Relaxed structures: Fm-3m KBr(100) on Cmc21 Ag2GeS3(110)

2 cells of KBr(100) on 1 of Ag2GeS3(110), with [010] along [001]; the film is strained by +4.2% and −1.8% in the plane and +0.1% along its normal. The learned potential PET-MAD placed the film on the substrate, for up to three pairs of terminations. DFT then relaxed up to 6 Å on each side of the interface, with the rest of the substrate held and the rest of the film rigid, and the same atoms of each slab alone.

The interface (16 Ag, 12 Br, 8 Ge, 12 K and 24 S atoms), relaxed in r2SCAN+rVV10:
72
Lattice="6.4303 0 0 0 6.8199 0 0 0 56" pbc="T T F"
S 1.047 5.343 7.126
S 3.907 2.997 7.247
Ge 2.972 4.814 7.855
Ag 6.252 3.343 8.057
S 3.999 6.16 9.193
Ag 3.219 1.787 9.378
Ag 0.101 5.963 9.436
S 0.703 1.652 9.675
Ag 3.211 4.986 11.282
Ge 0.177 2.712 11.502
S 4.262 2.639 11.604
S 0.716 4.818 11.595
S 1.06 1.642 13.32
Ge 3.397 1.574 13.434
S 3.93 6.287 13.361
Ag 6.422 6.16 13.661
S 3.93 2.637 15.254
Ag 3.207 5.096 15.441
Ag 6.422 2.433 15.508
S 0.715 4.892 15.696
Ag 3.207 1.369 17.289
Ge 0.181 5.955 17.515
S 0.715 1.242 17.589
S 4.275 5.887 17.63
S 1.06 4.874 19.325
S 3.93 2.7 19.366
Ge 3.397 4.806 19.439
Ag 6.422 2.572 19.666
S 3.93 5.869 21.259
Ag 3.207 1.508 21.446
Ag 6.422 5.666 21.514
S 0.715 1.305 21.701
Ag 3.207 4.602 23.294
Ge 0.181 2.368 23.521
S 4.275 2.3 23.635
S 0.715 4.475 23.594
S 1.058 1.205 25.291
S 4.074 5.981 25.288
Ge 3.401 1.23 25.444
Ag 0.117 5.532 25.862
Ag 6.344 2.187 27.33
S 3.851 2.312 27.274
Ag 3.248 4.851 27.302
S 0.85 4.472 28
Ag 3.016 0.627 28.947
Ge 6.268 5.81 29.393
S 0.61 0.997 29.495
S 4.176 5.377 29.632
Br 0.535 5.04 32.026
K 0.473 1.688 32.482
Br 3.691 1.654 32.608
K 3.715 5.036 32.595
K 0.492 5.075 35.732
Br 0.485 1.664 35.761
K 3.701 1.657 35.798
Br 3.707 5.068 35.802
K 0.489 1.657 39.036
Br 3.704 1.657 39.036
Br 0.489 5.066 39.036
K 3.704 5.066 39.036
Br 0.489 1.657 42.31
K 3.704 1.657 42.31
K 0.489 5.066 42.31
Br 3.704 5.066 42.31
K 0.5 1.665 45.591
Br 3.702 1.653 45.581
Br 0.487 5.063 45.581
K 3.716 5.075 45.591
K 3.706 1.656 48.842
K 0.49 5.066 48.842
Br 0.49 1.654 48.861
Br 3.705 5.064 48.861

The strained slab of Fm-3m KBr(100) alone (12 Br and 12 K atoms), relaxed in r2SCAN+rVV10:
24
Lattice="6.4303 0 0 0 6.8199 0 0 0 30.24" pbc="T T F"
Br 3.705 1.657 6.937
Br 0.491 5.061 6.935
K 0.487 1.653 6.962
K 3.705 5.065 6.965
Br 0.496 1.657 10.211
K 3.719 1.662 10.2
K 0.504 5.063 10.201
Br 3.711 5.059 10.218
K 0.49 1.651 13.48
Br 3.705 1.651 13.48
Br 0.49 5.061 13.48
K 3.705 5.061 13.48
Br 0.49 1.651 16.755
K 3.705 1.651 16.755
K 0.49 5.061 16.755
Br 3.705 5.061 16.755
Br 3.703 1.647 20.025
K 0.501 1.659 20.035
Br 0.488 5.057 20.025
K 3.717 5.069 20.035
Br 0.491 1.648 23.305
K 3.707 1.65 23.286
K 0.491 5.06 23.286
Br 3.706 5.058 23.305
